Relaxed structures: Im-3m Fe(100) on P213 RuSi(100)

5 cells of Fe(100) on 2 of RuSi(100), with [012] along [011]; the film is strained by +4.1% and +4.1% in the plane and −4.6% along its normal. The learned potential PET-MAD placed the film on the substrate, for up to three pairs of terminations. DFT then relaxed up to 6 Å on each side of the interface, with the rest of the substrate held and the rest of the film rigid, and the same atoms of each slab alone.

The interface (Fe45Ru40Si40), relaxed in r2SCAN+rVV10:
125
Lattice="4.7012 4.7012 0 -4.7012 4.7012 0 0 0 48" pbc="T T F"
Ru 0.489 2.013 6.814
Si -1.817 2.802 6.845
Ru 0.489 6.714 6.814
Si -1.817 7.503 6.845
Si -4.279 4.338 7.541
Si 0.423 4.338 7.541
Ru -1.85 5.182 7.696
Ru 2.851 5.182 7.696
Si -0.424 1.938 9.035
Ru -2.861 2.915 9.029
Ru 1.84 2.915 9.029
Si -0.424 6.639 9.035
Si -2.748 5.135 9.909
Si 1.954 5.135 9.909
Ru -0.55 4.15 10.048
Ru -0.55 8.851 10.048
Ru 0.548 1.786 11.267
Ru 0.548 6.488 11.267
Si -1.935 2.766 11.42
Si 2.766 2.766 11.42
Si -4.288 4.288 12.239
Si 0.413 4.288 12.239
Ru -1.786 5.266 12.391
Ru 2.915 5.266 12.391
Ru -2.915 2.915 13.613
Ru 1.786 2.915 13.613
Si -0.413 1.938 13.765
Si -0.413 6.639 13.765
Si -2.763 5.114 14.59
Si 1.938 5.114 14.59
Ru -0.565 4.136 14.742
Ru 4.136 4.136 14.742
Ru 0.565 1.786 15.963
Ru 0.565 6.487 15.963
Si -1.938 2.763 16.115
Si 2.763 2.763 16.115
Si -4.288 4.288 16.941
Si 0.413 4.288 16.941
Ru -1.786 5.266 17.093
Ru 2.915 5.266 17.093
Ru -2.915 2.915 18.314
Ru 1.786 2.915 18.314
Si -0.413 1.938 18.466
Si -0.413 6.639 18.466
Si -2.763 5.114 19.291
Si 1.938 5.114 19.291
Ru -0.565 4.136 19.443
Ru 4.136 4.136 19.443
Ru 0.565 1.786 20.664
Ru 0.565 6.487 20.664
Si -1.938 2.763 20.816
Si 2.763 2.763 20.816
Si -4.288 4.288 21.642
Si 0.413 4.288 21.642
Ru -1.786 5.266 21.794
Ru 2.915 5.266 21.794
Ru -2.915 2.915 23.015
Ru 1.786 2.915 23.015
Si -0.413 1.938 23.167
Si -0.413 6.639 23.167
Si -2.759 5.1 24.014
Si 1.92 5.124 23.987
Ru -0.562 4.123 24.128
Ru 4.139 4.146 24.126
Ru 0.585 1.779 25.351
Ru 0.52 6.505 25.351
Si -1.868 7.385 25.498
Si -2.046 2.879 25.568
Si 0.445 4.256 26.294
Ru 2.877 5.353 26.351
Si 0.373 8.965 26.383
Ru -1.796 5.166 26.485
Ru 1.899 2.794 27.671
Si -0.386 1.956 27.751
Ru 1.614 7.613 27.903
Si 1.657 5.171 28.311
Ru -0.389 4.154 28.71
Si -3.008 5.277 28.697
Si -0.56 6.681 28.675
Ru 3.885 4.502 28.83
Fe -0.51 2.008 30.265
Fe 2.212 2.954 30.266
Fe 1.438 5.838 30.483
Fe 0.757 8.407 30.451
Fe -1.537 4.902 30.586
Fe 0.41 3.893 31.725
Fe 3.328 4.801 31.683
Fe -3.375 5.826 31.737
Fe -0.513 6.746 31.718
Fe -2.268 2.897 31.849
Fe -0.461 1.981 33.124
Fe 2.328 2.966 33.066
Fe -1.433 4.857 33.136
Fe 1.39 5.742 33.107
Fe 0.473 8.589 33.095
Fe -2.359 2.938 34.484
Fe 0.459 3.88 34.47
Fe 3.28 4.812 34.456
Fe -3.297 5.775 34.473
Fe -0.482 6.721 34.458
Fe -0.481 2.005 35.822
Fe 2.34 2.945 35.822
Fe -1.421 4.826 35.822
Fe 1.4 5.766 35.822
Fe 0.46 8.587 35.822
Fe -2.361 2.945 37.185
Fe 0.46 3.886 37.185
Fe 3.28 4.826 37.185
Fe -3.301 5.766 37.185
Fe -0.481 6.706 37.185
Fe -0.481 2.005 38.547
Fe 2.34 2.945 38.547
Fe -1.421 4.826 38.547
Fe 1.4 5.766 38.547
Fe 0.46 8.587 38.547
Fe -2.361 2.945 39.91
Fe 0.46 3.886 39.91
Fe 3.28 4.826 39.91
Fe -3.301 5.766 39.91
Fe -0.481 6.706 39.91
Fe -0.481 2.005 41.272
Fe 2.34 2.945 41.272
Fe -1.421 4.826 41.272
Fe 1.4 5.766 41.272
Fe 0.46 8.587 41.272

The strained slab of Im-3m Fe(100) alone (Fe45), relaxed in r2SCAN+rVV10:
45
Lattice="4.7012 4.7012 0 -4.7012 4.7012 0 0 0 24" pbc="T T F"
Fe -0.897 2.067 6.628
Fe 1.924 3.007 6.628
Fe -1.837 4.887 6.628
Fe 0.984 5.828 6.628
Fe 0.044 8.648 6.628
Fe 0.984 1.126 7.888
Fe -2.776 3.006 7.888
Fe 0.044 3.947 7.888
Fe 2.865 4.887 7.888
Fe -0.896 6.767 7.888
Fe -0.896 2.066 9.274
Fe 1.924 3.006 9.274
Fe -1.837 4.887 9.274
Fe 0.984 5.827 9.274
Fe 0.044 8.648 9.274
Fe 0.984 1.126 10.644
Fe -2.777 3.006 10.644
Fe 0.044 3.947 10.644
Fe 2.865 4.887 10.644
Fe -0.896 6.767 10.644
Fe -0.896 2.067 12
Fe 1.924 3.007 12
Fe -1.837 4.887 12
Fe 0.984 5.827 12
Fe 0.044 8.648 12
Fe 0.984 1.126 13.362
Fe -2.777 3.007 13.362
Fe 0.044 3.947 13.362
Fe 2.865 4.887 13.362
Fe -0.896 6.768 13.362
Fe -0.896 2.067 14.725
Fe 1.924 3.007 14.725
Fe -1.837 4.887 14.725
Fe 0.984 5.827 14.725
Fe 0.044 8.648 14.725
Fe 0.984 1.126 16.087
Fe -2.777 3.007 16.087
Fe 0.044 3.947 16.087
Fe 2.865 4.887 16.087
Fe -0.896 6.768 16.087
Fe -0.896 2.067 17.45
Fe 1.924 3.007 17.45
Fe -1.837 4.887 17.45
Fe 0.984 5.827 17.45
Fe 0.044 8.648 17.45
